Relaxed structures from a DFT study of these cases:
- (cyclopentadienyl)tris(dimethylamido)hafnium adsorbed on amorphous MoO3 with 4.1 OH per nm² (a model of molybdenum's native oxide)
- the reaction O-H* + HfCp(NMe2)3 → O-Hf(C5H5)(NMe2)2* + HNMe2 (HfCp(NMe2)3 = (cyclopentadienyl)tris(dimethylamido)hafnium) on amorphous MoO3 with 4.1 OH per nm² (a model of molybdenum's native oxide)
- the reaction HfCp(NMe2)3 → Hf(C5H5)(NMe2)2* + NMe2* (HfCp(NMe2)3 = (cyclopentadienyl)tris(dimethylamido)hafnium) on amorphous MoO3 with 4.1 OH per nm² (a model of molybdenum's native oxide)

They can include metastable forms and reference structures, such as a clean host or a free molecule. Learned potentials proposed many of the starting structures, and made any amorphous part.

A slab (C11H29HfMo24N3O75), relaxed in r2SCAN+rVV10 with the first 43 atoms held:
143
Lattice="13 0 0 -6.5 11.2583 0 0 0 35" pbc="T T F"
O -2.15 4.494 6
O -0.95 9.185 7.228
O 8.567 1.091 7.396
Mo -2.117 4.834 7.626
O -1.539 6.527 7.747
O 6.435 5.624 7.984
O 9.152 5.327 8.115
O -0.499 4.086 8.322
O 10.257 3.019 8.43
O 5.812 8.746 8.506
O 2.169 2.164 8.592
O 3.189 4.625 8.637
Mo -1.074 8.255 8.609
O 0.763 7.199 8.722
Mo 8.962 1.84 8.828
O 2.924 8.847 8.979
O 7.749 3.328 9.081
Mo 7.602 5.463 9.164
O -2.623 8.65 9.317
O 4.824 2.537 9.488
Mo 2.947 3.269 9.6
O 0.022 9.267 9.84
O 9.829 0.616 9.915
O -0.38 1.605 9.936
O 7.693 7.056 9.885
Mo 1.635 8.255 9.87
Mo -0.29 3.282 9.985
O -5.095 9.765 10.029
O 7.378 1.193 10.089
Mo 6.277 8.704 10.109
O -2.503 11.09 10.23
Mo 6.331 2.698 10.397
O 1.331 3.843 10.587
O 6.424 4.612 10.554
O -1.199 6.78 10.633
O 5.244 7.024 10.683
O 5.21 9.742 10.908
Mo -3.538 9.984 10.949
O 9.081 5.018 10.977
O -1.529 3.874 11.064
O 2.178 7.141 11.236
O 3.85 4.557 11.278
O 2.118 9.838 11.312
O 3.04 2.054 11.449
Mo 9.027 0.252 11.625
O 9.08 2.454 11.695
Mo 4.912 5.758 11.887
O 5.961 2.424 12.05
O -2.684 8.611 12.01
Mo 9.671 4.041 12.277
Mo -1.497 7.236 12.252
O -4.1 10.89 12.346
O 7.217 8.275 12.386
O 10.338 0.204 12.657
O 0.156 7.738 12.783
O 7.564 0.522 12.858
O -2.142 5.762 12.947
O 0.836 1.977 13.012
Mo 2.772 1.695 13.13
O 6.116 5.165 13.097
O 3.899 6.674 13.093
Mo 1.975 7.047 13.207
O 11.096 3.078 13.497
O 4.516 0.755 13.61
O 8.605 4.39 13.61
O 1.451 5.558 13.795
O 3.258 3.116 13.882
Mo 6.273 1.169 13.972
Mo 7.151 8.373 14.117
Mo -0.524 2.244 14.228
O 2.163 8.159 14.513
O 6.562 2.809 14.615
O -1.849 8.029 14.563
O 5.755 9.305 14.638
O -4.396 9.081 14.846
O 2.146 0.754 14.925
Mo 6.73 4.745 14.907
O 7.163 6.73 14.889
O 11.958 0.732 14.953
H 2.866 9.438 14.972
H -2.197 10.74 15.053
O 6.507 0.184 15.323
O 3.345 10.263 15.307
O 0.072 3.257 15.467
H -0.981 4.667 15.659
O 5.339 4.887 15.804
O -1.705 5.275 15.926
O -2.464 10.388 15.926
H 8.455 6.832 15.968
Mo -2.557 8.368 16.078
O 8.081 4.552 16.252
H 0.823 6.927 16.313
Mo 4.885 10.395 16.258
H 1.133 5.179 16.397
O -3.691 6.881 16.461
Mo -4.39 11.107 16.457
O 10.284 2.821 16.706
H 0.815 9.875 16.655
O -6.113 10.691 16.676
Mo 9.853 4.488 16.825
C 1.161 6.116 16.96
H 10.671 1.369 17.176
H 2.224 6.301 17.199
O 4.873 9.013 17.215
O -1.335 8.068 17.263
O 10.878 0.421 17.456
H 1.604 8.546 17.518
O -3.893 9.362 17.464
O 2.459 0.979 17.646
C 1.257 9.586 17.612
H -4.657 8.859 17.768
H 2.16 10.187 17.77
H -0.072 4.013 17.9
H 5.968 0.259 17.986
N 0.361 6.041 18.16
O 9.919 4.864 18.476
C 0.309 4.699 18.67
N 0.329 9.742 18.721
H 1.314 4.321 18.922
C -0.059 11.123 18.894
H 7.319 0.491 19.102
H 3.432 7.573 19.066
H -3.282 7.186 19.194
Hf -0.227 7.871 19.206
H -0.331 4.623 19.546
H 2.713 9.086 19.635
H -2.7 9.775 19.674
H -0.759 11.229 19.721
C -2.593 7.569 19.93
C 2.882 8.045 19.898
N 1.636 7.369 20.169
C -2.285 8.924 20.193
H 2.542 5.481 20.425
H -1.831 5.685 20.818
C -1.803 6.763 20.785
H 3.545 8.002 20.771
C 1.862 6.177 20.942
H 0.934 5.648 21.149
C -1.303 8.957 21.208
C -1.009 7.623 21.578
H -0.833 9.839 21.616
H 2.342 6.426 21.9
H -0.294 7.325 22.328

A slab (C11H29HfMo24N3O75), relaxed in r2SCAN+rVV10 with the first 43 atoms held:
143
Lattice="13 0 0 -6.5 11.2583 0 0 0 35" pbc="T T F"
O -2.15 4.494 6
O -0.95 9.185 7.228
O 8.567 1.091 7.396
Mo -2.117 4.834 7.626
O -1.539 6.527 7.747
O 6.435 5.624 7.984
O 9.152 5.327 8.115
O -0.499 4.086 8.322
O 10.257 3.019 8.43
O 5.812 8.746 8.506
O 2.169 2.164 8.592
O 3.189 4.625 8.637
Mo -1.074 8.255 8.609
O 0.763 7.199 8.722
Mo 8.962 1.84 8.828
O 2.924 8.847 8.979
O 7.749 3.328 9.081
Mo 7.602 5.463 9.164
O -2.623 8.65 9.317
O 4.824 2.537 9.488
Mo 2.947 3.269 9.6
O 0.022 9.267 9.84
O 9.829 0.616 9.915
O -0.38 1.605 9.936
O 7.693 7.056 9.885
Mo 1.635 8.255 9.87
Mo -0.29 3.282 9.985
O -5.095 9.765 10.029
O 7.378 1.193 10.089
Mo 6.277 8.704 10.109
O -2.503 11.09 10.23
Mo 6.331 2.698 10.397
O 1.331 3.843 10.587
O 6.424 4.612 10.554
O -1.199 6.78 10.633
O 5.244 7.024 10.683
O 5.21 9.742 10.908
Mo -3.538 9.984 10.949
O 9.081 5.018 10.977
O -1.529 3.874 11.064
O 2.178 7.141 11.236
O 3.85 4.557 11.278
O 2.118 9.838 11.312
O 3.049 2.049 11.447
Mo 9.021 0.253 11.625
O 9.081 2.452 11.691
Mo 4.908 5.763 11.888
O -2.706 8.594 11.979
O 5.96 2.427 12.051
Mo 9.683 4.037 12.267
Mo -1.504 7.231 12.258
O 7.166 8.308 12.364
O -4.082 10.893 12.359
O 10.333 0.203 12.654
O 0.157 7.73 12.773
O 7.556 0.528 12.869
O -2.129 5.743 12.939
O 0.839 1.938 13.001
Mo 2.765 1.677 13.118
O 6.149 5.179 13.074
O 3.9 6.663 13.091
Mo 1.955 7.027 13.215
O 11.108 3.06 13.491
O 4.528 0.755 13.634
O 8.628 4.386 13.61
O 1.452 5.53 13.794
O 3.252 3.097 13.877
Mo 6.279 1.188 13.99
Mo 7.09 8.398 14.096
Mo -0.525 2.207 14.222
O -1.894 8.024 14.467
O 2.152 8.119 14.527
O 6.544 2.857 14.608
O 5.627 9.213 14.63
O 7.271 6.745 14.839
O -4.535 9.244 14.797
O 11.944 0.692 14.931
Mo 6.78 4.777 14.886
O 2.133 0.778 14.982
H 2.765 9.437 15.011
H -2.221 10.727 15.018
O 3.242 10.279 15.305
O 6.538 0.245 15.362
O 0.101 3.202 15.458
O 5.378 5.032 15.736
H -0.854 4.62 15.806
H 8.569 6.822 15.904
O -2.479 10.365 15.889
O -1.577 5.245 16.036
Mo -2.445 8.343 16.066
O 8.083 4.57 16.23
Mo 4.79 10.372 16.242
H 2.711 3.154 16.35
O -3.583 6.822 16.41
Mo -4.454 10.974 16.399
O 6.831 10.593 16.633
H 4.998 1.781 16.747
O 10.256 2.841 16.666
Mo 9.889 4.521 16.827
H 10.631 1.374 17.132
C 3.451 3.353 17.111
O -1.149 8.095 17.088
O 4.768 9.013 17.218
C 4.666 2.648 17.3
O 10.854 0.436 17.427
O -3.868 9.24 17.392
O 2.397 0.759 17.717
H -4.568 8.664 17.717
H 0.76 3.366 17.802
C 3.377 4.362 18.096
H 2.573 5.074 18.215
H -0.437 2.158 18.273
C 5.351 3.238 18.388
O 9.898 4.833 18.484
H 6.221 0.591 18.687
C 0.242 2.938 18.657
H -1.029 10.246 18.674
H 6.301 2.922 18.793
C 4.554 4.295 18.88
H -0.4 3.713 19.105
Hf 3.256 2.168 19.301
C -0.876 11.154 19.275
N 1.164 2.393 19.622
N 4.37 0.489 19.661
H 4.794 4.931 19.718
H -3.111 9.879 19.814
H -0.288 10.855 20.156
C -2.976 10.813 20.374
H -0.271 1.105 20.474
H -3.979 11.234 20.544
C 0.458 1.877 20.767
H 2.134 4.402 21.06
H -0.117 2.673 21.267
N 3.496 2.825 21.298
H -2.569 10.565 21.366
H 1.147 1.459 21.502
H 5.037 1.521 21.84
C 2.772 3.956 21.824
H 3.461 4.725 22.206
C 4.426 2.312 22.271
H 5.089 3.108 22.644
H 2.124 3.669 22.669
H 3.907 1.907 23.156

A slab (C11H29HfMo24N3O75), relaxed in r2SCAN+rVV10 with the first 43 atoms held:
143
Lattice="13 0 0 -6.5 11.2583 0 0 0 35" pbc="T T F"
O -2.15 4.494 6
O -0.95 9.185 7.228
O 8.567 1.091 7.396
Mo -2.117 4.834 7.626
O -1.539 6.527 7.747
O 6.435 5.624 7.984
O 9.152 5.327 8.115
O -0.499 4.086 8.322
O 10.257 3.019 8.43
O 5.812 8.746 8.506
O 2.169 2.164 8.592
O 3.189 4.625 8.637
Mo -1.074 8.255 8.609
O 0.763 7.199 8.722
Mo 8.962 1.84 8.828
O 2.924 8.847 8.979
O 7.749 3.328 9.081
Mo 7.602 5.463 9.164
O -2.623 8.65 9.317
O 4.824 2.537 9.488
Mo 2.947 3.269 9.6
O 0.022 9.267 9.84
O 9.829 0.616 9.915
O -0.38 1.605 9.936
O 7.693 7.056 9.885
Mo 1.635 8.255 9.87
Mo -0.29 3.282 9.985
O -5.095 9.765 10.029
O 7.378 1.193 10.089
Mo 6.277 8.704 10.109
O -2.503 11.09 10.23
Mo 6.331 2.698 10.397
O 1.331 3.843 10.587
O 6.424 4.612 10.554
O -1.199 6.78 10.633
O 5.244 7.024 10.683
O 5.21 9.742 10.908
Mo -3.538 9.984 10.949
O 9.081 5.018 10.977
O -1.529 3.874 11.064
O 2.178 7.141 11.236
O 3.85 4.557 11.278
O 2.118 9.838 11.312
O 3.051 2.059 11.456
Mo 9.03 0.248 11.623
O 9.082 2.451 11.698
Mo 4.906 5.763 11.892
O -2.728 8.577 11.972
O 5.966 2.43 12.051
Mo 9.685 4.036 12.266
Mo -1.51 7.236 12.256
O 7.075 8.286 12.427
O -4.08 10.897 12.351
O 10.328 0.196 12.671
O 7.546 0.496 12.835
O 0.151 7.763 12.759
O -2.125 5.745 12.942
O 0.848 2.007 12.996
Mo 2.77 1.701 13.135
O 6.113 5.14 13.106
O 3.9 6.674 13.087
Mo 1.958 7.115 13.209
O 11.099 3.08 13.493
O 4.538 0.762 13.635
O 8.616 4.4 13.598
O 3.278 3.117 13.888
O 1.466 5.661 13.905
Mo 6.301 1.148 13.989
Mo -0.512 2.253 14.225
Mo 7.036 8.38 14.161
O -1.898 8.044 14.443
O 2.208 8.298 14.426
O 6.669 2.793 14.6
O -4.536 9.163 14.801
O 5.623 9.245 14.759
O 11.987 0.73 14.931
O 2.125 0.777 14.918
Mo 6.821 4.736 14.877
O 7.162 6.714 14.912
H -2.255 10.776 14.934
H 2.835 9.583 15.05
O 6.564 0.174 15.332
O 3.295 10.387 15.438
O 0.084 3.252 15.469
H -0.805 4.711 15.821
O 5.443 4.757 15.817
H 3.366 6.036 15.753
O -2.482 10.412 15.816
H 8.545 6.87 15.964
Mo -2.45 8.404 16.035
O -1.504 5.354 16.079
O 8.152 4.594 16.2
Mo 4.86 10.499 16.349
H 2.392 3.919 16.408
O -3.581 6.873 16.416
Mo -4.391 11.079 16.429
O 10.344 2.947 16.66
O -6.111 10.675 16.675
Mo 9.95 4.616 16.832
C 3.263 6.416 16.778
H 2.32 6.984 16.806
H 4.084 7.098 16.992
O -1.146 8.156 17.043
H 10.749 1.547 17.169
H 1.222 4.876 17.31
C 2.199 4.377 17.39
O 4.814 9.191 17.401
O -3.808 9.346 17.403
O 10.967 0.609 17.479
O 2.463 0.936 17.633
H 4.516 2.456 17.632
N 3.228 5.329 17.719
H 6.77 6.054 17.755
H -4.505 8.806 17.797
H 6.897 3.667 17.928
H 6.696 7.81 17.899
H 2.127 3.583 18.133
O 9.902 4.918 18.49
C 6.777 6.873 18.478
C 4.958 2.772 18.565
C 6.211 3.415 18.723
H 7.754 6.847 18.988
Hf 4.493 5.104 19.363
N 5.676 6.762 19.41
C 4.381 2.624 19.846
H 2.894 7.259 19.778
H 5.598 8.806 19.919
H 3.422 2.173 20.052
C 6.414 3.661 20.099
H 1.355 6.556 20.285
C 5.717 7.823 20.395
H 7.276 4.143 20.534
C 2.406 6.688 20.575
C 5.274 3.187 20.793
N 3.058 5.401 20.784
H 6.676 7.828 20.934
H 4.921 7.704 21.13
H 2.433 7.299 21.487
H 1.358 4.513 21.642
H 5.125 3.235 21.861
C 2.426 4.669 21.852
H 2.89 3.695 21.989
H 2.486 5.22 22.802

A slab (C11H29HfMo24N3O75), relaxed in r2SCAN+rVV10 with the first 43 atoms held:
143
Lattice="13 0 0 -6.5 11.2583 0 0 0 35" pbc="T T F"
O -2.15 4.494 6
O -0.95 9.185 7.228
O 8.567 1.091 7.396
Mo -2.117 4.834 7.626
O -1.539 6.527 7.747
O 6.435 5.624 7.984
O 9.152 5.327 8.115
O -0.499 4.086 8.322
O 10.257 3.019 8.43
O 5.812 8.746 8.506
O 2.169 2.164 8.592
O 3.189 4.625 8.637
Mo -1.074 8.255 8.609
O 0.763 7.199 8.722
Mo 8.962 1.84 8.828
O 2.924 8.847 8.979
O 7.749 3.328 9.081
Mo 7.602 5.463 9.164
O -2.623 8.65 9.317
O 4.824 2.537 9.488
Mo 2.947 3.269 9.6
O 0.022 9.267 9.84
O 9.829 0.616 9.915
O -0.38 1.605 9.936
O 7.693 7.056 9.885
Mo 1.635 8.255 9.87
Mo -0.29 3.282 9.985
O -5.095 9.765 10.029
O 7.378 1.193 10.089
Mo 6.277 8.704 10.109
O -2.503 11.09 10.23
Mo 6.331 2.698 10.397
O 1.331 3.843 10.587
O 6.424 4.612 10.554
O -1.199 6.78 10.633
O 5.244 7.024 10.683
O 5.21 9.742 10.908
Mo -3.538 9.984 10.949
O 9.081 5.018 10.977
O -1.529 3.874 11.064
O 2.178 7.141 11.236
O 3.85 4.557 11.278
O 2.118 9.838 11.312
O 3.049 2.055 11.452
Mo 9.027 0.251 11.623
O 9.087 2.45 11.692
Mo 4.909 5.761 11.886
O -2.709 8.591 11.976
O 5.97 2.435 12.053
Mo 9.678 4.037 12.27
Mo -1.507 7.233 12.258
O -4.086 10.9 12.349
O 7.137 8.273 12.365
O 10.336 0.2 12.655
O 0.16 7.733 12.772
O 7.556 0.52 12.855
O -2.139 5.749 12.94
O 0.855 2.027 12.998
Mo 2.768 1.69 13.131
O 6.123 5.142 13.093
O 3.909 6.67 13.084
Mo 1.959 7.065 13.214
O 11.106 3.09 13.499
O 4.548 0.732 13.618
O 8.609 4.382 13.605
O 1.482 5.58 13.849
O 3.315 3.088 13.889
Mo 6.288 1.158 13.993
Mo 7.074 8.375 14.099
Mo -0.51 2.255 14.226
O -1.884 8.028 14.448
O 2.193 8.191 14.489
O 6.567 2.824 14.634
O 5.648 9.25 14.642
O -4.511 9.159 14.763
O 11.981 0.72 14.901
O 2.126 0.758 14.905
Mo 6.766 4.747 14.886
O 7.194 6.717 14.86
H -2.249 10.743 14.941
H 2.813 9.528 15
O 6.563 0.194 15.34
O 3.286 10.36 15.308
O 0.078 3.232 15.493
H -0.834 4.658 15.846
O 5.365 4.922 15.772
O -2.481 10.386 15.823
H 8.54 6.852 15.919
Mo -2.454 8.374 16.037
H 2.751 4.698 16.056
O -1.549 5.297 16.071
O 8.079 4.587 16.213
Mo 4.839 10.438 16.246
O -3.593 6.843 16.387
Mo -4.409 11.045 16.407
O -6.13 10.629 16.632
O 10.265 2.9 16.652
H 2.973 7.053 16.745
Mo 9.898 4.573 16.817
H 10.697 1.442 17.15
C 2.584 4.415 17.104
O -1.164 8.115 17.06
H 1.495 4.381 17.246
O 4.779 9.072 17.216
H 2.978 3.413 17.259
O 10.919 0.503 17.428
O -3.83 9.31 17.382
O 2.429 0.897 17.62
H 5.249 2.923 17.607
C 2.668 6.709 17.743
H 6.743 7.778 17.728
H 6.838 6.016 17.792
H 1.57 6.725 17.774
H -4.53 8.768 17.766
N 3.18 5.372 18.002
C 6.844 6.913 18.41
O 9.859 4.877 18.475
H 3.051 7.433 18.468
C 5.302 3.101 18.671
H 7.315 4.025 18.933
H 7.827 6.965 18.907
H 3.334 2.346 19.389
C 6.384 3.688 19.362
N 5.763 6.909 19.36
H 5.713 9.004 19.526
C 4.286 2.803 19.613
Hf 4.447 5.314 19.613
H 1.388 5.881 20.144
C 5.78 8.111 20.165
C 6.038 3.757 20.735
H 6.715 8.196 20.741
C 4.747 3.198 20.892
H 4.939 8.132 20.856
N 3.248 5.983 21.108
C 1.803 6.065 21.135
H 6.663 4.158 21.52
H 1.468 7.058 21.464
H 4.203 3.103 21.819
H 1.371 5.329 21.828
H 4.913 6.094 22.395
C 3.822 6.181 22.423
H 3.586 7.179 22.819
H 3.447 5.442 23.148

A slab (C11H29HfMo24N3O75), relaxed in r2SCAN+rVV10 with the first 43 atoms held:
143
Lattice="13 0 0 -6.5 11.2583 0 0 0 35" pbc="T T F"
O -2.15 4.494 6
O -0.95 9.185 7.228
O 8.567 1.091 7.396
Mo -2.117 4.834 7.626
O -1.539 6.527 7.747
O 6.435 5.624 7.984
O 9.152 5.327 8.115
O -0.499 4.086 8.322
O 10.257 3.019 8.43
O 5.812 8.746 8.506
O 2.169 2.164 8.592
O 3.189 4.625 8.637
Mo -1.074 8.255 8.609
O 0.763 7.199 8.722
Mo 8.962 1.84 8.828
O 2.924 8.847 8.979
O 7.749 3.328 9.081
Mo 7.602 5.463 9.164
O -2.623 8.65 9.317
O 4.824 2.537 9.488
Mo 2.947 3.269 9.6
O 0.022 9.267 9.84
O 9.829 0.616 9.915
O -0.38 1.605 9.936
O 7.693 7.056 9.885
Mo 1.635 8.255 9.87
Mo -0.29 3.282 9.985
O -5.095 9.765 10.029
O 7.378 1.193 10.089
Mo 6.277 8.704 10.109
O -2.503 11.09 10.23
Mo 6.331 2.698 10.397
O 1.331 3.843 10.587
O 6.424 4.612 10.554
O -1.199 6.78 10.633
O 5.244 7.024 10.683
O 5.21 9.742 10.908
Mo -3.538 9.984 10.949
O 9.081 5.018 10.977
O -1.529 3.874 11.064
O 2.178 7.141 11.236
O 3.85 4.557 11.278
O 2.118 9.838 11.312
O 3.028 2.051 11.443
Mo 9.026 0.251 11.622
O 9.089 2.442 11.672
Mo 4.909 5.76 11.894
O -2.714 8.583 11.969
O 5.966 2.44 12.054
Mo 9.676 4.031 12.262
Mo -1.514 7.224 12.26
O 7.166 8.287 12.368
O -4.084 10.899 12.351
O 10.323 0.196 12.671
O 7.541 0.522 12.842
O 0.149 7.726 12.778
O -2.136 5.729 12.937
O 0.827 2.018 13.007
Mo 2.744 1.701 13.125
O 6.104 5.144 13.114
O 3.902 6.677 13.077
Mo 1.949 7.047 13.212
O 11.07 3.039 13.508
O 4.54 0.752 13.612
O 8.576 4.367 13.562
O 1.469 5.552 13.812
O 3.296 3.104 13.864
Mo 6.28 1.172 13.979
Mo 7.113 8.376 14.103
Mo -0.544 2.221 14.239
O -1.928 8.033 14.439
O 2.173 8.151 14.509
O 6.575 2.836 14.626
O 5.685 9.251 14.651
O 7.232 6.717 14.844
O -4.489 9.168 14.787
O 2.106 0.79 14.896
Mo 6.825 4.741 14.916
H -2.281 10.815 14.912
O 11.921 0.716 14.958
H 2.827 9.423 15.062
O 6.564 0.214 15.327
O 3.322 10.239 15.394
O -0.013 3.23 15.512
O 5.448 4.926 15.837
O -2.493 10.459 15.802
H -1.091 4.455 15.897
H 8.587 6.872 15.986
Mo -2.472 8.441 16.027
O 8.156 4.592 16.13
O -1.831 5.07 16.138
Mo 4.889 10.34 16.298
Mo -4.397 11.118 16.428
O -3.584 6.963 16.502
O -6.113 10.661 16.647
O -1.15 8.217 17.026
O 4.916 8.959 17.24
H 10.559 1.248 17.317
O 9.838 2.806 17.315
Mo 9.81 4.507 17.273
O -3.782 9.43 17.429
O 10.91 0.354 17.541
O 2.401 1.007 17.61
H -0.344 5.814 17.836
H -4.454 8.892 17.865
H -0.093 3.345 17.985
O 8.98 5.281 18.645
N -1.675 4.486 18.834
C -0.897 5.735 18.777
H -1.551 6.61 18.839
H -1.274 2.415 18.923
C -0.739 3.36 18.87
H 7.949 7.124 19.102
H 9.55 1.844 19.539
H -0.193 5.773 19.61
H -0.095 3.447 19.753
H 7.273 3.189 19.946
C 7.901 7.461 20.137
H -4.795 8.52 20.192
C 9.302 2.411 20.422
H 6.848 7.427 20.455
C 8.093 3.105 20.644
Hf 9.847 4.914 20.575
N 8.742 6.644 20.981
H -1.873 7.58 21.087
H -0.187 7.145 21.426
C 10.125 2.589 21.555
H 11.113 2.174 21.683
N -1.601 5.597 21.768
C -1.228 7.004 21.751
C 8.159 3.706 21.922
H 0.351 4.991 22.31
H 7.393 4.314 22.378
C 8.605 7.073 22.359
C 9.418 3.387 22.488
H -4.092 8.124 22.481
H -0.921 3.837 22.718
C -0.691 4.898 22.652
H 7.56 7.003 22.698
H -1.307 7.439 22.759
H 9.226 6.469 23.022
H 9.776 3.707 23.454
H -0.723 5.318 23.67

A slab (C11H29HfMo24N3O75), relaxed in r2SCAN+rVV10 with the first 43 atoms held:
143
Lattice="13 0 0 -6.5 11.2583 0 0 0 35" pbc="T T F"
O -2.15 4.494 6
O -0.95 9.185 7.228
O 8.567 1.091 7.396
Mo -2.117 4.834 7.626
O -1.539 6.527 7.747
O 6.435 5.624 7.984
O 9.152 5.327 8.115
O -0.499 4.086 8.322
O 10.257 3.019 8.43
O 5.812 8.746 8.506
O 2.169 2.164 8.592
O 3.189 4.625 8.637
Mo -1.074 8.255 8.609
O 0.763 7.199 8.722
Mo 8.962 1.84 8.828
O 2.924 8.847 8.979
O 7.749 3.328 9.081
Mo 7.602 5.463 9.164
O -2.623 8.65 9.317
O 4.824 2.537 9.488
Mo 2.947 3.269 9.6
O 0.022 9.267 9.84
O 9.829 0.616 9.915
O -0.38 1.605 9.936
O 7.693 7.056 9.885
Mo 1.635 8.255 9.87
Mo -0.29 3.282 9.985
O -5.095 9.765 10.029
O 7.378 1.193 10.089
Mo 6.277 8.704 10.109
O -2.503 11.09 10.23
Mo 6.331 2.698 10.397
O 1.331 3.843 10.587
O 6.424 4.612 10.554
O -1.199 6.78 10.633
O 5.244 7.024 10.683
O 5.21 9.742 10.908
Mo -3.538 9.984 10.949
O 9.081 5.018 10.977
O -1.529 3.874 11.064
O 2.178 7.141 11.236
O 3.85 4.557 11.278
O 2.118 9.838 11.312
O 3.011 2.059 11.419
Mo 9.019 0.253 11.627
O 9.075 2.449 11.7
Mo 4.92 5.751 11.882
O -2.666 8.617 12.021
O 5.997 2.443 12.057
Mo 9.68 4.029 12.273
Mo -1.484 7.247 12.251
O -4.114 10.888 12.333
O 7.242 8.272 12.39
O 10.334 0.201 12.651
O 0.153 7.759 12.782
O 7.569 0.509 12.901
O 0.812 1.936 13.008
O -2.115 5.759 12.975
Mo 2.745 1.713 13.107
O 6.131 5.163 13.087
O 3.897 6.655 13.101
Mo 1.986 7.022 13.2
O 4.526 0.83 13.454
O 11.118 3.132 13.509
O 8.639 4.385 13.631
O 1.416 5.533 13.738
Mo 6.228 1.167 13.942
O 3.208 3.145 13.854
Mo 7.192 8.358 14.124
Mo -0.539 2.2 14.238
O 2.145 8.109 14.53
O 6.548 2.787 14.619
O -1.87 7.967 14.614
H -1.787 5.245 14.704
O 5.789 9.268 14.658
O 2.265 0.73 14.9
O 11.915 0.659 14.883
Mo 6.708 4.729 14.901
O 7.186 6.71 14.885
O -4.362 9.081 14.857
H 2.898 9.352 15.027
O 6.283 0.143 15.328
O 3.376 10.165 15.383
O 0.137 3.072 15.516
O -1.794 5.218 15.683
H -1.559 10.746 15.737
O 5.308 4.89 15.778
H 8.407 6.829 16.031
Mo -2.564 8.327 16.135
O -2.387 10.306 16.099
H 0.903 5.147 16.185
O 8.047 4.528 16.275
H 0.772 6.916 16.278
Mo 4.943 10.391 16.273
O 10.18 2.686 16.424
Mo -4.31 11.105 16.441
O -3.738 6.882 16.522
Mo 9.855 4.374 16.643
O -6.056 10.769 16.623
H 0.793 9.947 16.706
C 1.072 6.02 16.82
H 2.163 6.075 16.994
H 10.638 1.357 17.062
O -1.333 7.951 17.297
O 5.03 9.047 17.286
O 10.915 0.448 17.425
H 1.574 8.509 17.376
O -3.964 9.321 17.476
O 2.549 0.988 17.618
C 1.263 9.538 17.607
H -0.113 3.898 17.736
H -4.771 8.835 17.679
H 2.186 10.102 17.791
N 0.354 5.896 18.064
H 6.08 0.204 18.216
O 10.136 4.685 18.282
C 0.332 4.534 18.513
H 1.352 4.138 18.655
H 3.351 7.158 18.699
N 0.379 9.592 18.762
C 0.037 10.96 19.078
H -3.25 7.014 19.19
Hf -0.205 7.704 19.168
H 7.435 0.275 19.346
H -0.236 4.415 19.431
H 2.843 8.71 19.381
C 2.948 7.651 19.601
H -2.663 9.575 19.762
C -2.547 7.361 19.932
H -0.662 11.008 19.911
N 1.69 7.074 20.012
H 2.524 5.148 20.236
C -2.235 8.706 20.242
H 3.706 7.525 20.383
H -1.753 5.444 20.716
C -1.735 6.523 20.734
C 1.909 5.88 20.784
H 0.975 5.397 21.061
C -1.228 8.7 21.235
C -0.922 7.353 21.542
H 2.462 6.121 21.703
H -0.75 9.565 21.67
H -0.187 7.027 22.261
